Relaxed surfaces of PdMn3 (R-3m)

Miller indices refer to the conventional cell with roughly a = 5.5 Å, c = 20.3 Å. A slab's termination, or an adsorbate's site, needn't be the most stable one. Unless it was free, the lattice is the bulk crystal's, which may come from another functional.

A (01-12) slab (27 Mn and 9 Pd atoms, net moment 35.3 μB), relaxed in r2SCAN with the first 12 atoms held:
36
Lattice="5.4792 0 0 0.0073 7.4659 0 0 0 25.4847" pbc="T T F"
Mn 4.13 1.028 11.441
Mn 1.348 1.026 11.461
Pd 0.033 3.42 11.681
Mn 2.773 3.42 11.681
Mn 1.416 5.813 11.922
Mn 4.198 5.814 11.901
Pd 0.001 0.04 13.619
Mn 2.729 0.012 13.619
Mn 1.41 2.409 13.831
Mn 4.149 2.409 13.831
Mn 0.09 4.806 14.044
Pd 2.819 4.777 14.044
Mn 3.87 3.116 7.163
Mn 1.144 3.174 7.265
Mn 5.368 5.551 7.305
Mn 1.402 0.462 7.509
Pd 2.627 5.501 7.468
Mn 4.112 0.41 7.639
Mn 5.385 2.019 9.315
Pd 2.662 2.067 9.307
Mn 4.143 4.425 9.498
Mn 1.373 4.448 9.554
Pd 0.075 6.81 9.737
Mn 2.826 6.855 9.73
Mn 4.117 6.446 15.788
Mn 1.397 6.461 15.778
Mn 0.076 1.37 15.959
Pd 2.807 1.392 15.993
Mn 1.511 3.779 16.188
Mn 4.197 3.776 16.224
Pd 2.795 5.48 17.86
Mn 4.231 0.366 18.138
Mn 0.056 5.339 18.085
Mn 1.514 0.341 18.191
Pd 0.194 2.661 18.21
Mn 2.927 2.874 18.445

A (0001) slab (18 Mn and 6 Pd atoms, net moment 22.3 μB), relaxed in r2SCAN with the first 8 atoms held:
24
Lattice="5.4792 0 0 -2.7265 4.7526 0 0 0 25.558" pbc="T T F"
Mn 2.691 0.028 11.662
Pd 5.431 0.028 11.662
Mn 1.328 2.404 11.662
Mn 4.068 2.404 11.662
Mn 1.267 0.848 13.922
Mn 4.049 0.828 13.929
Pd -0.081 3.22 13.896
Mn 2.648 3.232 13.922
Mn 2.646 0.055 7.143
Mn 4.022 2.43 7.143
Pd 5.403 0.044 7.241
Mn 1.298 2.422 7.18
Mn 0.022 1.577 9.41
Pd 2.749 1.581 9.42
Mn 1.396 3.949 9.41
Mn -1.379 3.972 9.411
Pd 5.464 0.009 16.184
Mn -1.363 2.377 16.165
Mn 1.344 2.395 16.161
Mn 0.013 4.752 16.165
Pd -0.093 3.228 18.338
Mn 1.253 0.864 18.445
Mn 3.999 0.857 18.423
Mn 2.627 3.236 18.445

A (20-25) slab (54 Mn and 18 Pd atoms, net moment 72 μB), relaxed in r2SCAN:
72
Lattice="5.4792 0 0 -2.6858 15.6529 0 0 0 24.9745" pbc="T T F"
Mn -0.04 14.786 7.036
Mn 1.214 6.854 7.135
Mn -0.033 1.807 7.224
Mn 3.964 6.808 7.244
Mn -1.369 9.634 7.303
Pd 2.682 14.704 7.262
Mn 2.712 4.404 7.377
Pd 2.689 1.761 7.495
Mn 1.37 9.593 7.451
Mn 1.42 12.35 7.474
Pd -0.007 4.519 7.61
Mn -1.321 12.413 7.552
Mn 1.334 0.258 9.2
Mn 4.039 0.27 9.226
Pd -0.074 8.116 9.187
Mn 2.673 8.115 9.213
Mn 1.334 3.012 9.422
Mn 4.094 3.006 9.401
Mn 0.01 10.86 9.39
Pd 2.763 10.865 9.38
Mn 4.145 5.711 9.6
Mn 1.396 5.758 9.585
Pd 0.089 13.559 9.616
Mn 2.83 13.554 9.603
Mn 1.365 9.306 11.237
Mn -0.06 1.493 11.28
Pd 2.691 1.505 11.257
Mn -1.418 9.332 11.26
Pd 0.003 4.23 11.464
Mn 2.74 4.22 11.471
Mn 1.408 12.043 11.457
Mn -1.329 12.055 11.456
Mn 0.069 6.95 11.648
Mn -1.262 14.786 11.649
Pd 2.797 6.94 11.673
Mn 1.435 14.799 11.682
Mn 1.31 2.695 13.325
Mn 4.092 2.682 13.292
Mn -0.021 10.53 13.326
Pd 2.73 10.541 13.301
Mn 1.377 5.426 13.518
Mn 4.12 5.438 13.518
Pd 0.045 13.251 13.511
Mn 2.787 13.261 13.504
Pd 0.043 0.323 13.718
Mn 2.794 0.335 13.694
Mn 1.466 8.149 13.714
Mn -1.317 8.175 13.738
Pd -0.041 3.922 15.358
Mn 2.697 3.927 15.371
Mn -1.348 11.723 15.389
Mn 1.383 11.769 15.374
Mn 0.038 6.621 15.585
Pd 2.765 6.615 15.595
Mn -1.286 14.469 15.553
Mn 1.433 14.475 15.573
Mn 4.174 1.558 15.749
Mn 1.4 1.57 15.774
Pd 0.122 9.365 15.787
Mn 2.854 9.366 15.762
Mn 1.369 5.068 17.422
Pd 0.055 12.962 17.364
Pd 0.045 0.067 17.48
Mn 4.108 5.131 17.5
Mn -1.322 7.887 17.524
Mn 2.815 13.077 17.597
Pd 2.845 2.777 17.713
Mn 1.418 7.847 17.671
Mn 1.564 10.673 17.731
Mn 2.767 0.021 17.75
Mn -1.166 10.627 17.839
Mn 0.088 2.695 17.939

A (10-11) slab (54 Mn and 18 Pd atoms, net moment 70.6 μB), relaxed in r2SCAN:
72
Lattice="5.4792 0 0 0.0408 13.874 0 0 0 28.1655" pbc="T T F"
Mn 2.645 0.23 7.097
Pd 5.445 13.848 7.303
Mn 0.011 2.496 7.942
Mn 2.782 9.47 8.064
Pd 2.768 2.576 8.228
Pd 0.069 9.502 8.263
Mn 4.018 4.932 8.414
Mn 1.303 11.869 8.403
Mn 4.046 11.868 8.382
Mn 1.274 4.808 8.514
Mn 1.366 7.423 9.376
Mn 4.124 7.484 9.425
Mn 1.367 0.539 9.468
Mn 4.09 0.539 9.491
Mn 1.44 10.028 10.438
Mn 4.206 10.043 10.43
Mn 1.417 3.079 10.466
Mn 4.162 3.12 10.457
Pd 2.714 5.489 10.735
Mn 5.436 5.488 10.774
Mn 2.72 12.393 10.783
Pd 5.472 12.422 10.759
Mn 2.78 8.007 11.741
Mn 0.015 1.076 11.79
Pd 2.75 1.085 11.779
Pd 0.04 8.018 11.758
Mn 0.097 10.566 12.748
Pd 0.065 3.613 12.785
Mn 2.815 3.634 12.757
Pd 2.823 10.539 12.764
Mn 1.347 6.005 13.082
Mn 4.125 5.987 13.063
Mn 1.406 12.928 13.075
Mn 4.098 12.941 13.092
Mn 1.389 1.624 14.097
Mn 4.124 1.623 14.093
Mn 4.15 8.55 14.069
Mn 1.415 8.551 14.072
Mn 1.414 4.187 15.103
Mn 4.192 4.169 15.084
Mn 1.482 11.107 15.073
Mn 4.173 11.12 15.091
Mn 2.723 6.54 15.409
Pd 5.474 6.561 15.38
Pd 2.757 13.509 15.402
Mn 5.482 13.482 15.418
Pd 0.019 2.156 16.407
Mn 2.758 2.167 16.424
Mn 0.044 9.098 16.376
Pd 2.788 9.089 16.387
Mn 0.103 4.686 17.392
Pd 2.825 4.685 17.43
Pd 0.108 11.626 17.406
Mn 2.859 11.655 17.383
Mn 1.333 0.131 17.736
Mn 4.099 0.146 17.728
Mn 1.376 7.054 17.709
Mn 4.122 7.095 17.699
Mn 1.415 2.69 18.74
Mn 1.449 9.635 18.675
Mn 4.172 9.635 18.697
Mn 4.173 2.751 18.789
Mn 4.265 5.366 19.652
Mn 1.521 5.242 19.752
Mn 1.533 12.18 19.784
Mn 4.277 12.179 19.762
Pd 5.469 0.671 19.903
Pd 2.771 7.598 19.937
Mn 2.756 0.704 20.102
Mn 0.049 7.678 20.223
Pd 0.135 10.199 20.862
Mn 2.894 9.944 21.069

A (10-14) slab (72 Mn and 24 Pd atoms, net moment 94.7 μB), relaxed in r2SCAN:
96
Lattice="5.4792 0 0 -5.4123 18.5126 0 0 0 28.155" pbc="T T F"
Mn -4.037 16.802 7.146
Mn -1.27 16.892 7.292
Mn -1.543 14.14 7.542
Mn 4.006 4.869 7.582
Mn 1.282 4.824 7.683
Mn 1.207 14.109 7.668
Mn 0.016 2.486 8.261
Mn -0.018 11.801 8.304
Pd 2.771 2.744 8.527
Pd -2.735 11.948 8.511
Mn 2.749 0.125 8.749
Mn 2.715 9.224 8.725
Pd -5.357 18.46 8.885
Pd -0.037 9.253 9.011
Mn -0.019 6.619 9.204
Pd 2.711 6.533 9.283
Pd -2.767 15.815 9.283
Mn -0.033 15.779 9.321
Mn 1.415 4.32 10.199
Mn 4.169 4.346 10.175
Mn -1.309 13.581 10.177
Mn 1.449 13.55 10.201
Mn 1.369 1.635 10.601
Mn 4.128 1.621 10.612
Mn -1.387 10.876 10.613
Mn 1.376 10.865 10.593
Mn -1.384 8.148 11.02
Mn 1.346 8.172 11.031
Mn -4.095 17.44 11.018
Mn -1.339 17.427 10.986
Pd 0.077 5.95 11.932
Mn 2.832 5.941 11.925
Mn -2.632 15.201 11.926
Pd 0.092 15.196 11.962
Mn 0.016 3.247 12.35
Pd 2.761 3.255 12.332
Pd -2.704 12.506 12.344
Mn 0.035 12.495 12.348
Pd -0.037 0.55 12.737
Pd -0.018 9.805 12.738
Mn 2.692 0.549 12.759
Mn -2.771 9.803 12.772
Mn -1.276 7.583 13.659
Mn 1.422 7.602 13.675
Mn -1.254 16.841 13.658
Mn -4.034 16.858 13.681
Mn -1.338 4.879 14.067
Mn 1.399 4.874 14.07
Mn -4.066 14.129 14.085
Mn -1.329 14.124 14.088
Mn 1.367 2.145 14.474
Mn 4.066 2.162 14.497
Mn -1.391 11.42 14.496
Mn 1.39 11.401 14.48
Pd -2.649 9.198 15.417
Mn 0.104 9.2 15.383
Mn -5.359 18.454 15.396
Pd -2.63 18.452 15.418
Pd 0.037 6.497 15.811
Mn 2.777 6.508 15.807
Pd 0.052 15.748 15.823
Mn -2.683 15.755 15.805
Mn -0.035 3.802 16.229
Pd 2.721 3.807 16.193
Pd -2.744 13.053 16.223
Mn -0.02 13.061 16.23
Mn 1.428 1.563 17.137
Mn 1.466 10.831 17.124
Mn -1.283 10.854 17.135
Mn 4.151 1.576 17.17
Mn -1.28 8.127 17.542
Mn -1.316 17.382 17.543
Mn 1.436 8.138 17.562
Mn -4.036 17.368 17.554
Mn -1.358 5.422 17.978
Mn 1.363 5.453 17.954
Mn -4.082 14.682 17.956
Mn -1.357 14.657 17.98
Mn 2.846 3.224 18.834
Pd 0.1 3.188 18.872
Pd 0.102 12.469 18.872
Mn -2.648 12.384 18.951
Pd -2.63 9.75 19.144
Pd 2.69 0.542 19.27
Mn -0.004 0.365 19.406
Mn 0.097 9.779 19.43
Pd 0.068 7.055 19.644
Pd 0.041 16.259 19.628
Mn 2.83 7.201 19.851
Mn -2.683 16.517 19.894
Mn 1.605 4.893 20.487
Mn -3.949 14.179 20.472
Mn -1.124 4.863 20.613
Mn -1.193 14.133 20.573
Mn 4.082 2.111 20.863
Mn 1.37 2.201 21.009

A (01-15) slab (72 Mn and 24 Pd atoms, net moment 93.3 μB), relaxed in r2SCAN:
96
Lattice="5.4792 0 0 -0.0114 20.8356 0 0 0 26.608" pbc="T T F"
Mn 1.264 1.741 7.181
Mn 3.998 1.774 7.265
Mn 1.203 18.828 7.528
Mn 3.84 8.346 7.565
Mn 1.136 8.351 7.648
Mn 3.967 18.831 7.609
Mn 2.708 4.064 8.178
Mn -0.008 14.46 8.28
Pd 5.455 3.781 8.36
Pd 2.681 14.29 8.463
Mn 5.338 10.522 8.618
Mn 2.709 0.001 8.746
Pd 5.443 20.831 8.678
Pd 2.609 10.396 8.767
Mn 5.332 6.375 8.891
Mn 2.653 16.872 8.895
Pd 2.585 6.56 9.102
Pd 5.388 16.99 9.057
Mn 4.103 12.532 9.836
Mn 1.402 2.094 9.867
Mn 4.135 2.103 9.885
Mn 1.368 12.522 9.868
Mn 1.311 8.609 10.236
Mn 4.109 8.588 10.177
Mn 1.366 18.992 10.206
Mn 4.078 19.011 10.244
Mn 1.276 4.695 10.583
Mn 4.049 4.717 10.559
Mn 4.03 15.143 10.59
Mn 1.327 15.16 10.58
Mn 0.06 0.286 11.385
Pd 2.773 0.256 11.422
Pd 0.033 10.689 11.378
Mn 2.804 10.721 11.403
Pd 0.01 6.79 11.742
Pd 2.746 17.212 11.746
Mn 2.75 6.804 11.788
Mn 0.01 17.221 11.778
Mn 2.681 2.895 12.141
Pd 5.436 2.916 12.132
Pd 2.685 13.34 12.126
Mn 5.408 13.313 12.137
Mn 4.185 8.89 12.943
Mn 1.432 19.304 12.946
Mn 1.401 8.888 12.969
Mn 4.146 19.301 12.964
Mn 1.378 4.988 13.311
Mn 4.124 4.99 13.297
Mn 1.377 15.41 13.311
Mn 4.123 15.412 13.297
Mn 1.355 1.099 13.644
Mn 4.1 11.512 13.639
Mn 4.069 1.096 13.662
Mn 1.316 11.51 13.665
Mn 0.094 7.087 14.471
Pd 2.817 7.06 14.482
Pd 0.065 17.484 14.476
Mn 2.821 17.505 14.468
Mn 0.012 3.179 14.83
Mn 2.751 13.596 14.82
Pd 2.756 3.188 14.862
Pd 0.012 13.61 14.866
Mn 2.697 9.679 15.206
Pd 5.469 9.711 15.23
Pd 2.728 20.144 15.186
Mn 5.441 20.114 15.223
Mn 4.175 5.24 16.028
Mn 1.471 5.257 16.018
Mn 1.453 15.683 16.049
Mn 4.225 15.705 16.025
Mn 1.424 1.39 16.364
Mn 4.135 1.408 16.402
Mn 1.392 11.812 16.431
Mn 4.19 11.791 16.372
Mn 4.134 7.878 16.74
Mn 1.366 18.297 16.723
Mn 4.1 18.306 16.741
Mn 1.399 7.868 16.772
Pd 2.916 13.84 17.506
Pd 0.113 3.41 17.551
Mn 2.848 3.528 17.713
Mn 0.17 14.025 17.717
Pd 2.893 10.004 17.841
Pd 0.047 20.405 17.93
Mn 2.792 20.399 17.862
Mn 0.163 9.878 17.99
Pd 2.821 6.11 18.145
Pd 0.046 16.619 18.248
Mn 0.03 5.94 18.328
Mn 2.793 16.336 18.431
Mn 1.535 1.569 18.999
Mn 4.365 12.049 18.96
Mn 1.661 12.054 19.043
Mn 4.298 1.572 19.08
Mn 1.503 18.626 19.343
Mn 4.238 18.659 19.427

A (02-21) slab (45 Mn and 15 Pd atoms, net moment 59.8 μB), relaxed in r2SCAN with the first 21 atoms held:
60
Lattice="5.4792 0 0 -2.7119 13.6064 0 0 0 26.6347" pbc="T T F"
Mn 1.397 6.243 11.86
Mn 4.136 6.243 11.86
Pd 0.041 13.047 11.86
Mn 2.78 13.047 11.86
Mn -0.024 3.902 12.415
Pd 2.727 3.929 12.407
Mn -1.342 10.701 12.387
Mn 1.356 10.706 12.408
Pd 0.059 1.474 13.672
Mn 2.81 1.502 13.663
Mn -1.281 8.304 13.671
Mn 1.416 8.309 13.691
Pd 0.033 5.963 14.219
Mn 2.773 5.963 14.219
Mn -1.323 12.767 14.219
Mn 1.417 12.767 14.219
Mn 4.13 3.618 14.747
Mn 1.348 3.623 14.767
Mn 2.736 10.425 14.775
Pd 0.008 10.452 14.767
Mn 4.191 1.221 16.031
Mn 2.486 0.26 7.153
Pd 2.567 13.535 7.29
Mn -1.664 11.26 7.665
Mn 1.039 11.429 7.734
Mn 0.056 2.1 8.769
Mn 1.463 8.932 8.829
Pd 2.788 2.05 9.017
Mn -1.306 8.892 8.981
Mn 0 6.582 9.438
Mn -1.365 13.298 9.489
Pd 2.722 6.607 9.572
Mn 1.349 13.355 9.553
Mn 1.348 4.211 9.974
Mn 4.026 4.228 9.981
Pd 2.652 11.007 10.043
Mn -0.097 10.961 10.064
Mn 1.435 1.797 11.282
Mn 4.16 1.817 11.322
Pd 0.09 8.567 11.314
Mn 2.835 8.601 11.284
Mn 0.114 8 16.013
Pd 2.842 7.971 16.039
Mn 1.409 1.222 16.052
Mn 1.394 5.659 16.612
Mn 0.071 12.469 16.562
Pd 2.801 12.496 16.58
Mn 4.147 5.673 16.651
Pd -0.01 3.359 17.048
Mn 1.404 10.128 17.121
Mn -1.36 10.161 17.12
Mn 2.725 3.303 17.314
Pd 2.893 0.816 18.294
Mn 0.151 1.092 18.442
Mn 1.572 7.724 18.402
Mn -1.169 7.851 18.351
Mn -1.238 12.228 18.921
Mn 1.535 12.236 18.984
Pd 2.804 9.902 19.358
Mn 0.099 9.894 19.567
